Relaxed structures from a DFT study of a vacancy of O next to a vacancy of O in Si2N2O (Cmc21)

They can include metastable forms, forms that only their symmetry keeps from distorting, and reference structures, such as a clean host or a free molecule. Many lattices were held, and may come from another functional. Learned potentials proposed many of the starting structures, and made any amorphous part.

A supercell with the defect (64 N, 30 O and 64 Si atoms, charge +1, net moment 1 μB), relaxed in HSE06:
158
Lattice="4.4423 8.2515 -9.7118 -4.4423 -8.2515 -9.7118 -13.327 -2.7505 0" pbc="T T T"
N -1.818 -0.684 -18.685
Si -11.723 -3.552 -17.006
Si -10.532 -0.814 -17.028
Si -7.349 -0.835 -17.012
Si -1.598 -0.799 -17.008
O -8.949 -1.143 -16.851
N -11.442 -2.069 -16.227
N -6.446 -2.077 -16.239
N -2.372 -2.084 -16.227
N -6.926 0.663 -16.245
N -1.89 0.683 -16.227
Si -7.308 -4.673 -14.575
Si -6.021 -1.92 -14.581
Si -2.846 -1.928 -14.555
Si -10.457 0.83 -14.573
Si -7.303 0.827 -14.574
Si -10.474 -4.685 -14.548
Si -11.758 -1.922 -14.528
Si -1.568 0.832 -14.529
O -8.897 -4.354 -14.399
O -4.428 -1.61 -14.413
O -8.881 1.139 -14.349
O 0.001 1.152 -14.291
N -10.824 -6.194 -13.802
N -11.385 -3.437 -13.798
N -6.399 -3.423 -13.813
N -2.49 -3.435 -13.811
N -10.823 -0.682 -13.812
N -6.921 -0.675 -13.809
N -1.935 -0.683 -13.799
N -6.386 2.069 -13.813
N -2.504 2.068 -13.807
Si -10.439 -6.352 -12.126
Si -7.287 -6.344 -12.128
Si -11.741 -3.589 -12.117
Si -6.021 -3.572 -12.144
Si -2.874 -3.576 -12.14
Si -10.452 -0.826 -12.135
Si -7.307 -0.823 -12.141
Si -1.561 -0.828 -12.121
Si -6.014 1.924 -12.141
Si -2.875 1.928 -12.128
Si -1.577 4.676 -12.132
Si 1.569 4.675 -12.142
O -8.862 -6.69 -11.884
O -13.315 -3.909 -11.88
O -4.448 -3.889 -11.905
O -8.88 -1.143 -11.901
O -4.445 1.6 -11.89
O -0.003 4.354 -11.892
N -15.304 -7.583 -11.385
N -11.409 -7.571 -11.384
N -10.793 -4.827 -11.384
N -6.924 -4.827 -11.386
N -11.373 -2.071 -11.382
N -6.393 -2.068 -11.384
N -2.494 -2.07 -11.384
N -10.833 0.683 -11.385
N -6.938 0.686 -11.384
N -1.939 0.688 -11.383
N -6.387 3.441 -11.388
N -2.516 3.442 -11.377
N 1.947 6.19 -11.39
Si -16.474 -10.168 -9.741
Si -14.972 -7.451 -9.71
Si -11.792 -7.445 -9.71
Si -5.741 -7.414 -9.741
Si -10.432 -4.702 -9.705
Si -7.25 -4.703 -9.709
Si -11.747 -1.928 -9.708
Si -6.016 -1.915 -9.714
Si -2.873 -1.913 -9.712
Si -10.453 0.825 -9.716
Si -7.314 0.829 -9.715
Si -1.573 0.837 -9.707
Si -6.041 3.592 -9.719
Si -2.892 3.598 -9.704
Si -1.543 6.338 -9.708
Si 1.606 6.339 -9.721
O -4.445 -1.588 -9.477
O 0.005 1.136 -9.46
O -8.884 1.152 -9.468
O -13.384 -7.229 -9.445
O -8.839 -4.497 -9.431
O -4.474 3.942 -9.442
O 0.039 6.678 -9.449
N -15.504 -8.934 -8.954
N -11.368 -8.939 -8.957
N -10.883 -6.193 -8.958
N -6.714 -6.184 -8.953
N -11.334 -3.434 -8.96
N -6.39 -3.42 -8.955
N -2.507 -3.42 -8.956
N -10.835 -0.676 -8.956
N -6.933 -0.672 -8.953
N -1.95 -0.673 -8.958
N -6.404 2.085 -8.956
N -2.515 2.079 -8.962
N -7.064 4.816 -8.971
N -1.929 4.823 -8.96
N 1.968 4.833 -8.957
Si -10.438 -6.355 -7.304
Si -7.253 -6.322 -7.319
Si -11.735 -3.595 -7.292
Si -6.017 -3.57 -7.282
Si -2.878 -3.565 -7.284
Si -10.457 -0.839 -7.286
Si -7.314 -0.833 -7.283
Si -1.566 -0.827 -7.288
Si -6.039 1.913 -7.289
Si -2.871 1.932 -7.286
Si -1.569 4.686 -7.285
Si 1.603 4.665 -7.291
O -8.836 -6.674 -7.155
O -13.316 -3.898 -7.062
O -4.447 -3.893 -7.041
O -8.885 -1.15 -7.048
O -4.46 1.68 -7.026
O 0.022 4.448 -7.028
N -15.3 -7.573 -6.529
N -10.809 -4.843 -6.539
N -6.928 -4.828 -6.529
N -11.37 -2.085 -6.532
N -6.397 -2.072 -6.521
N -2.489 -2.067 -6.527
N -10.835 0.667 -6.523
N -6.938 0.673 -6.52
N -1.964 0.678 -6.533
N -6.501 3.415 -6.511
N -2.457 3.425 -6.527
Si -10.453 -4.679 -4.864
Si -7.312 -4.673 -4.856
Si -11.757 -1.93 -4.864
Si -2.874 -1.921 -4.858
Si -1.58 0.832 -4.862
Si -6.021 -1.926 -4.848
Si -10.458 0.812 -4.848
Si -7.313 0.815 -4.844
O -8.883 -4.355 -4.62
O -4.447 -1.602 -4.617
O -0.004 1.143 -4.632
O -8.886 1.151 -4.619
N -11.379 -3.437 -4.108
N -6.39 -3.436 -4.095
N -2.493 -3.429 -4.101
N -10.838 -0.691 -4.094
N -6.954 -0.692 -4.089
N -1.956 -0.675 -4.103
N -2.499 2.073 -4.096
Si -11.768 -3.588 -2.444
Si -10.49 -0.846 -2.414
Si -7.338 -0.839 -2.416
Si -1.56 -0.833 -2.443
O -13.328 -3.957 -2.196
O -8.914 -1.176 -2.167
N -11.475 -2.064 -1.672
N -6.38 -2.063 -1.666
N -1.854 0.692 -1.673
